Relaxed structures from a DFT study of an N vacancy in a stack of amorphous Al2O3 between TiN(001) electrodes with 5.2 more O per nm²

They can include metastable forms and reference structures, such as a clean host or a free molecule. Learned potentials proposed many of the starting structures, and made any amorphous part.

A periodic cell (Al68N64O114Ti65), relaxed in r2SCAN:
311
Lattice="10.79 0 0 0 10.79 0 0.1492 -0.0123 27.499" pbc="T T T"
Ti 8.822 4.156 0.015
N 0.968 0.539 0.138
N 9.306 2.176 0.136
N 6.799 3.819 0.144
N 0.168 4.609 0.109
Ti 2.308 5.027 0.075
N 4.322 5.462 0.1
N 8.479 6.35 0.117
Ti 10.618 6.846 0.086
Ti 8.058 8.479 0.069
N 7.622 10.461 0.149
N 5.146 1.317 0.16
N 2.664 2.977 0.151
N 1.831 7.155 0.24
N 5.939 7.954 0.196
N 10.117 8.839 0.186
N 3.492 9.614 0.211
N 8.87 4.232 2.137
N 9.704 0.1 2.207
Ti 0.982 0.532 2.235
N 3.07 0.914 2.216
Ti 5.141 1.34 2.223
N 7.214 1.747 2.209
Ti 9.295 2.138 2.219
N 0.581 2.575 2.189
Ti 2.685 2.968 2.23
N 4.728 3.398 2.236
Ti 6.771 3.791 2.22
Ti 0.172 4.609 2.202
N 2.245 5.053 2.187
Ti 4.327 5.458 2.247
N 6.384 5.894 2.166
Ti 8.452 6.32 2.201
N 10.54 6.733 2.189
N 3.898 7.552 2.232
Ti 5.926 7.979 2.229
N 8.039 8.401 2.18
N 1.413 9.237 2.225
Ti 3.486 9.643 2.24
N 5.554 10.051 2.221
Ti 7.624 10.486 2.235
Ti 1.856 7.162 2.26
Ti 10.126 8.855 2.262
Ti 9.712 0.095 4.34
N 0.988 0.503 4.33
N 5.145 1.328 4.348
N 9.294 2.161 4.319
N 2.653 2.988 4.341
N 6.798 3.82 4.338
Ti 8.871 4.24 4.317
N 0.159 4.654 4.32
Ti 2.23 5.06 4.315
N 4.311 5.479 4.338
Ti 6.389 5.896 4.325
N 8.461 6.316 4.318
Ti 10.532 6.728 4.301
N 5.97 7.968 4.333
Ti 8.046 8.396 4.306
Ti 1.406 9.218 4.34
N 7.633 10.465 4.348
Ti 3.066 0.912 4.368
Ti 7.225 1.742 4.362
Ti 0.575 2.578 4.356
Ti 4.733 3.405 4.383
N 1.817 7.141 4.351
Ti 3.891 7.554 4.376
N 10.122 8.807 4.353
N 3.481 9.63 4.351
Ti 5.555 10.037 4.368
Ti 0.999 0.473 6.423
Ti 5.15 1.315 6.415
Ti 9.299 2.148 6.416
Ti 2.639 2.988 6.446
Ti 0.151 4.689 6.414
Ti 4.288 5.472 6.426
Ti 8.493 6.344 6.415
Ti 1.764 7.145 6.448
Ti 6.004 7.99 6.416
N 9.713 0.083 6.463
N 3.072 0.91 6.509
N 7.223 1.737 6.494
N 0.574 2.584 6.493
N 4.724 3.399 6.503
Ti 6.805 3.827 6.46
N 8.876 4.244 6.485
N 2.221 5.064 6.484
N 6.39 5.9 6.481
N 10.523 6.732 6.455
N 3.893 7.554 6.501
N 8.049 8.392 6.485
Ti 10.105 8.792 6.457
N 1.401 9.212 6.477
Ti 3.476 9.628 6.452
N 5.562 10.045 6.496
Ti 7.654 10.444 6.456
N 1.027 0.497 8.504
N 9.315 2.158 8.499
N 2.658 2.969 8.52
N 6.795 3.793 8.515
N 4.301 5.481 8.521
N 8.453 6.338 8.514
N 1.777 7.126 8.493
N 6.001 7.967 8.528
N 10.093 8.792 8.547
N 3.495 9.635 8.515
N 7.642 10.46 8.547
Ti 4.642 3.532 8.649
N 0.131 4.689 8.574
Ti 3.879 7.558 8.648
Ti 2.927 0.862 8.695
Ti 7.395 1.717 8.667
Ti 0.57 2.592 8.693
Ti 8.891 4.266 8.657
Ti 6.457 5.966 8.69
Ti 5.574 9.887 8.737
Ti 2.14 5.095 8.768
Ti 1.413 9.156 8.819
Ti 9.793 0.074 8.886
Ti 8.044 8.437 8.892
Ti 10.44 6.769 8.99
O 7.111 1.916 10.45
O 4.833 3.614 10.511
O 8.634 4.13 10.547
O 2.497 5.185 10.53
O 6.277 5.603 10.499
O 3.918 7.315 10.537
O 1.564 8.985 10.527
O 5.514 9.99 10.539
O 10.027 0.164 10.564
O 3.141 0.944 10.589
O 0.575 2.632 10.601
O 10.119 6.898 10.706
Al 6.748 3.773 10.816
Al 4.411 5.556 10.818
O 7.881 8.516 10.801
Al 9.995 3.462 11.5
Al 1.99 1.914 11.642
Al 2.642 8.102 11.578
Al 4.379 0.156 11.745
Al 9.233 7.953 11.852
Al 6.829 9.642 11.945
Al 7.316 1.478 12.23
O 2.673 3.394 12.263
Al 1.897 5.004 12.3
O 8.26 10.672 12.348
Al 10.095 0.071 12.391
O 9.078 2.256 12.434
O 3.594 9.391 12.354
O 6.38 3.107 12.499
O 0.149 4.564 12.47
O 4.479 5.251 12.546
O 10.424 9.084 12.534
O 5.974 0.324 12.562
O 1.976 6.799 12.553
O 1.036 0.883 12.686
Al 4.496 3.335 12.709
O 4.003 1.498 12.93
O 6.045 8.563 13.222
O 8.607 7.765 13.525
Al 4.393 8.767 13.806
O 10.027 0.545 14.239
Al 9.291 2.459 14.191
Al 10.413 8.34 14.169
O 8.946 4.248 14.316
O 1.914 4.954 14.307
Al 4.815 5.639 14.33
Al 10.772 4.648 14.357
O 10.703 6.549 14.449
Al 1.951 6.862 14.442
O 3.827 7.19 14.397
O 1.462 8.632 14.414
Al 0.969 1.254 14.486
O 4.412 3.858 14.514
O 6.547 6.119 14.522
Al 7.111 7.957 14.525
O 0.173 2.836 14.598
Al 4.041 1.057 14.662
O 2.575 1.992 14.902
O 3.84 10.071 14.916
O 8.001 1.604 15.031
Al 2.791 3.683 15.238
Al 7.818 5.147 15.279
O 7.408 9.707 15.31
Al 8.853 10.702 15.41
Al 2.268 9.543 15.648
O 9.871 9.083 15.692
O 1.323 0.182 15.901
O 5.206 1.485 15.923
Al 6.751 2.278 15.986
O 1.526 6.837 16.215
O 6.082 7.972 16.194
O 6.959 3.98 16.274
O 8.683 6.338 16.316
Al 10.539 6.455 16.281
O 10.701 4.715 16.359
O 4.375 5.553 16.489
O 2.35 3.706 16.994
Al 6.903 9.364 16.975
Al 5.461 6.685 17.174
O 2.79 8.823 17.201
O 8.892 0.11 17.255
Al 0.615 3.638 17.51
Al 9.799 9.245 17.479
Al 1.318 0.696 17.648
O 10.807 1.969 17.566
O 6.954 1.906 17.742
O 3.277 0.878 17.816
Al 5.085 1.433 17.82
Al 1.721 7.435 17.822
Al 3.608 4.693 17.861
O 10.52 7.47 17.852
Al 8.278 6.74 18.002
O 8.144 8.514 17.954
O 0.554 9.891 18.039
O 5.661 10.199 17.998
Al 6.86 3.845 18.147
O 6.736 5.864 18.14
O 4.859 3.345 18.169
Al 4.135 9.243 18.212
Al 9.006 1.679 18.272
O 8.719 3.534 18.371
O 2.366 5.895 18.49
O 4.716 7.587 18.506
O 0.378 3.969 19.32
O 9.184 6.16 19.471
O 1.468 0.723 19.556
Al 3.199 1.025 19.615
O 1.438 7.857 19.633
O 5.024 1.27 19.744
Al 9.45 4.404 19.695
O 4.324 5.274 19.8
Al 0.939 9.793 19.79
O 3.725 9.902 19.814
O 6.616 3.79 19.905
Al 10.445 7.424 19.895
O 9.202 1.235 20.038
Al 4.846 3.374 20.139
Al 5.276 6.888 20.107
O 9.993 9.206 20.088
O 3.06 2.775 20.183
Al 2.761 6.282 20.176
Al 5.644 10.311 20.239
O 6.204 8.521 20.381
Al 1.525 3.481 20.625
Al 8.829 10.339 21.008
O 3.751 7.467 21.096
O 7.098 0.162 21.181
O 1.859 5.145 21.207
O 8.909 3.895 21.322
O 6.545 6.201 21.278
O 1.663 9.781 21.428
Al 6.903 4.386 21.534
Al 9.637 2.121 21.647
O 10.639 6.857 21.641
Al 3.386 9.173 21.614
Al 6.967 7.856 21.816
O 0.556 2.674 21.855
O 5.338 3.462 21.927
O 4.89 10.105 21.931
O 8.483 8.701 22.039
O 9.89 0.329 22.25
Al 0.934 5.766 22.537
Al 6.03 0.407 22.682
Al 0.66 10.452 22.735
Al 9.744 7.797 22.867
O 7.285 4.631 23.284
O 4.719 1.377 23.442
O 9.033 2.449 23.401
O 1.629 0.92 23.528
Al 4.499 3.324 23.538
O 2.756 3.513 23.458
O 6.41 7.742 23.515
O 0.223 8.876 23.496
O 3.037 9.434 23.478
Al 1.239 2.711 23.617
Al 9.011 4.321 23.638
O 0.139 4.572 23.613
O 2.002 6.723 23.576
O 9.011 6.449 23.726
O 4.683 5.287 23.801
O 7.33 10.637 23.802
Al 3.301 0.377 23.988
Al 6.282 5.953 23.97
Al 1.82 8.375 24.215
Al 8.526 1.079 24.44
Al 3.242 5.864 24.564
Al 6.952 9.054 24.634
O 0.69 2.873 25.441
O 4.868 3.313 25.409
O 9.712 0.254 25.463
O 9.198 4.521 25.525
Al 0.335 4.757 25.502
Al 8.748 6.476 25.515
O 3.787 7.289 25.522
O 7.446 1.816 25.615
O 6.904 6.016 25.621
O 8.228 8.294 25.62
O 5.673 9.716 25.619
O 3.254 0.756 25.674
O 2.14 5.088 25.699
O 10.629 6.553 25.754
O 1.579 9.089 25.752
Ti 4.888 3.36 27.115
Ti 9.856 0.101 27.217
Ti 7.332 1.717 27.339
Ti 0.749 2.51 27.272
Ti 3.992 7.536 27.264
Ti 3.238 0.904 27.382
Ti 5.652 9.995 27.353
Ti 6.478 5.902 27.469
Ti 1.561 9.254 27.464

A periodic cell (Al68N64O114Ti65), relaxed in r2SCAN:
311
Lattice="10.79 0 0 0 10.79 0 0.1492 -0.0123 27.499" pbc="T T T"
Ti 8.795 4.18 0.048
N 0.131 4.628 0.126
Ti 2.273 5.057 0.095
N 4.282 5.515 0.078
N 8.453 6.381 0.129
Ti 10.585 6.872 0.107
Ti 8.041 8.509 0.079
N 0.94 0.568 0.159
N 5.119 1.339 0.174
N 9.278 2.202 0.152
N 2.636 2.999 0.171
N 6.765 3.848 0.161
N 1.809 7.184 0.247
N 5.9 7.976 0.204
N 10.087 8.867 0.203
N 3.463 9.628 0.221
N 7.586 10.484 0.164
N 9.67 0.127 2.221
N 3.038 0.938 2.233
Ti 5.11 1.365 2.24
N 7.181 1.773 2.22
Ti 9.257 2.167 2.232
N 0.551 2.602 2.21
Ti 2.659 2.995 2.239
N 4.693 3.43 2.244
Ti 6.731 3.821 2.226
N 8.838 4.262 2.155
Ti 0.147 4.64 2.211
N 2.213 5.083 2.206
N 6.35 5.925 2.179
Ti 8.418 6.346 2.21
N 10.511 6.76 2.205
Ti 5.883 8.005 2.233
N 8.005 8.428 2.204
N 1.381 9.263 2.244
Ti 3.454 9.659 2.245
N 5.521 10.074 2.241
Ti 0.95 0.555 2.253
Ti 4.29 5.496 2.255
Ti 1.831 7.196 2.274
N 3.867 7.581 2.265
Ti 10.098 8.877 2.281
Ti 7.592 10.516 2.25
N 0.954 0.529 4.343
N 9.258 2.189 4.327
N 2.619 3.018 4.341
N 6.765 3.853 4.345
Ti 8.84 4.27 4.33
N 0.127 4.682 4.329
Ti 2.2 5.089 4.326
Ti 6.354 5.93 4.343
N 8.427 6.346 4.329
Ti 10.497 6.754 4.313
N 5.936 7.998 4.346
Ti 8.004 8.421 4.346
N 7.599 10.493 4.35
Ti 9.677 0.123 4.352
Ti 3.031 0.939 4.385
N 5.111 1.356 4.352
Ti 7.187 1.774 4.37
Ti 0.543 2.607 4.385
Ti 4.697 3.438 4.392
N 4.278 5.51 4.356
N 1.787 7.169 4.367
Ti 3.865 7.581 4.41
N 10.088 8.836 4.366
Ti 1.376 9.246 4.36
N 3.445 9.655 4.359
Ti 5.519 10.064 4.395
Ti 0.935 0.488 6.431
Ti 5.116 1.358 6.42
Ti 9.262 2.179 6.42
Ti 2.615 3.017 6.446
Ti 0.121 4.729 6.427
Ti 8.462 6.37 6.433
Ti 5.954 8.011 6.441
N 9.675 0.111 6.483
N 3.025 0.938 6.521
N 7.187 1.774 6.5
N 0.538 2.611 6.496
N 4.687 3.432 6.521
Ti 6.765 3.864 6.475
N 8.847 4.275 6.488
N 2.19 5.094 6.502
Ti 4.256 5.502 6.458
N 6.357 5.937 6.499
N 10.492 6.762 6.469
Ti 1.736 7.175 6.475
N 3.86 7.583 6.524
N 8.014 8.424 6.526
Ti 10.087 8.82 6.47
N 1.366 9.238 6.502
Ti 3.436 9.653 6.464
N 5.524 10.075 6.546
Ti 7.627 10.486 6.451
N 0.974 0.515 8.533
O 5.087 1.362 8.483
N 9.261 2.182 8.5
N 2.616 3.002 8.529
N 6.779 3.854 8.535
N 8.427 6.365 8.521
N 1.743 7.144 8.517
Ti 2.931 0.898 8.625
Ti 7.322 1.729 8.623
Ti 0.531 2.604 8.6
Ti 4.596 3.471 8.638
Ti 8.877 4.294 8.626
N 0.104 4.721 8.576
N 4.277 5.486 8.553
Ti 3.873 7.598 8.642
N 5.952 8.025 8.573
N 10.069 8.829 8.562
N 3.459 9.66 8.556
N 7.61 10.503 8.559
Ti 6.423 6.011 8.675
Ti 5.528 9.991 8.694
Ti 2.114 5.108 8.765
Ti 7.996 8.471 8.754
Ti 1.364 9.199 8.821
Ti 9.729 0.115 8.906
Ti 10.416 6.79 8.997
O 7.108 1.997 10.429
O 6.244 5.659 10.508
O 1.492 9.004 10.545
O 9.811 0.189 10.63
O 3.023 0.954 10.608
O 0.513 2.663 10.563
O 4.844 3.615 10.552
O 8.635 4.17 10.561
O 2.497 5.123 10.551
O 3.881 7.32 10.55
Al 6.755 3.861 10.707
O 10.124 6.892 10.731
O 5.52 10.176 10.711
Al 4.386 5.556 10.776
O 7.876 8.528 10.797
Al 1.845 1.948 11.515
Al 10.007 3.522 11.472
Al 2.55 8.034 11.531
Al 4.134 0.036 11.618
Al 9.203 7.934 11.827
Al 6.787 9.522 11.81
Al 7.444 1.718 12.127
O 2.762 3.212 12.302
Al 2.023 4.933 12.318
O 3.479 9.334 12.348
Al 10.122 0.128 12.383
O 9.179 2.228 12.438
O 7.723 0.046 12.475
O 6.481 3.208 12.476
O 0.239 4.504 12.481
O 4.377 5.231 12.534
O 1.941 6.758 12.549
O 1.03 0.858 12.624
Al 4.607 3.33 12.598
O 10.302 9.146 12.554
O 4.681 1.167 12.897
O 5.993 8.669 13.208
O 8.575 7.744 13.514
Al 4.325 8.704 13.771
O 10.027 0.519 14.209
Al 9.373 2.426 14.227
Al 10.392 8.334 14.167
O 9.005 4.207 14.301
Al 10.826 4.623 14.338
O 1.968 4.905 14.268
Al 1.031 1.171 14.43
O 4.461 3.762 14.443
Al 4.803 5.582 14.359
O 10.723 6.537 14.427
Al 1.945 6.837 14.415
O 3.814 7.143 14.372
O 1.453 8.622 14.417
O 6.547 6.101 14.458
Al 7.08 7.966 14.504
Al 4.215 0.926 14.615
O 2.713 1.813 14.633
O 0.283 2.782 14.612
O 3.868 9.986 14.921
Al 2.793 3.509 15.037
O 8.089 1.608 15.106
Al 7.836 5.131 15.224
O 7.411 9.701 15.312
Al 8.867 10.684 15.436
O 9.882 9.086 15.695
Al 2.285 9.504 15.671
O 1.372 0.18 15.889
O 5.263 1.435 15.928
Al 6.791 2.264 16.005
O 6.982 3.968 16.239
O 1.563 6.778 16.194
O 6.106 7.928 16.182
O 10.729 4.689 16.314
O 8.711 6.308 16.276
Al 10.561 6.43 16.26
O 4.442 5.532 16.379
O 2.355 3.593 16.802
Al 6.922 9.322 16.976
Al 5.5 6.642 17.18
O 2.833 8.759 17.206
O 8.906 0.075 17.284
Al 0.63 3.579 17.435
O 10.821 1.922 17.535
Al 9.832 9.216 17.502
Al 1.359 0.68 17.648
Al 3.588 4.596 17.627
O 3.285 0.903 17.805
Al 5.109 1.403 17.83
O 6.953 1.909 17.758
Al 1.771 7.351 17.812
O 10.559 7.444 17.814
O 8.168 8.468 17.941
Al 8.32 6.696 17.971
O 0.611 9.866 18.028
O 5.673 10.156 17.971
Al 6.89 3.843 18.14
O 6.787 5.809 18.094
O 4.843 3.383 18.158
Al 4.177 9.174 18.235
Al 9.036 1.648 18.285
O 8.747 3.499 18.345
O 2.5 5.8 18.444
O 4.776 7.526 18.533
O 0.421 3.925 19.247
O 9.236 6.118 19.431
O 1.493 0.728 19.552
Al 3.235 1.016 19.614
O 1.476 7.742 19.613
O 5.056 1.233 19.71
Al 9.494 4.364 19.663
Al 0.963 9.8 19.792
O 3.737 9.883 19.799
O 6.629 3.802 19.893
Al 10.474 7.392 19.901
O 9.249 1.213 20.045
O 4.385 5.301 20.011
O 10.023 9.183 20.043
O 3.1 2.766 20.201
Al 4.843 3.482 20.159
Al 2.807 6.248 20.175
Al 5.292 6.896 20.203
Al 5.668 10.317 20.261
O 6.222 8.533 20.427
Al 1.543 3.46 20.581
Al 8.881 10.333 21.029
O 3.754 7.49 21.113
O 7.133 0.161 21.197
O 1.823 5.13 21.157
O 8.943 3.855 21.281
O 6.636 6.215 21.302
O 1.684 9.76 21.419
Al 6.965 4.375 21.529
O 10.615 6.854 21.64
Al 3.401 9.181 21.632
Al 9.692 2.102 21.665
Al 7.048 7.87 21.835
O 0.605 2.698 21.862
O 5.395 3.441 21.942
O 4.877 10.174 21.926
O 8.554 8.731 22.057
O 9.981 0.31 22.248
Al 0.903 5.744 22.5
Al 6.046 0.448 22.683
Al 0.742 10.41 22.795
Al 9.808 7.821 22.916
O 7.327 4.627 23.285
O 9.047 2.432 23.402
O 1.7 0.965 23.509
O 4.735 1.412 23.473
O 2 6.653 23.515
O 6.432 7.774 23.511
O 0.332 8.83 23.54
O 3.064 9.443 23.492
Al 1.283 2.757 23.64
Al 4.56 3.344 23.559
O 2.787 3.686 23.554
O 10.913 4.569 23.619
Al 9.022 4.29 23.691
O 9.004 6.497 23.748
O 4.742 5.295 23.798
O 7.325 10.66 23.818
Al 3.339 0.377 24.016
Al 6.329 5.975 23.953
Al 2.005 8.264 24.328
Al 8.518 1.093 24.475
Al 3.174 5.656 24.455
Al 6.94 9.079 24.648
O 0.683 2.882 25.446
O 4.859 3.339 25.432
O 3.562 7.294 25.408
O 9.699 0.266 25.489
O 9.185 4.533 25.539
Al 0.305 4.774 25.53
Al 8.736 6.506 25.53
O 7.431 1.847 25.627
O 6.898 6.045 25.622
O 8.21 8.327 25.641
O 5.635 9.716 25.62
O 3.249 0.779 25.694
O 2.093 5.091 25.73
O 10.612 6.571 25.774
O 1.576 9.144 25.762
Ti 4.861 3.391 27.142
Ti 9.828 0.128 27.248
Ti 3.911 7.541 27.165
Ti 0.721 2.528 27.286
Ti 3.214 0.934 27.403
Ti 7.298 1.742 27.355
Ti 5.616 10.006 27.362
Ti 6.442 5.942 27.476
Ti 1.524 9.288 27.471
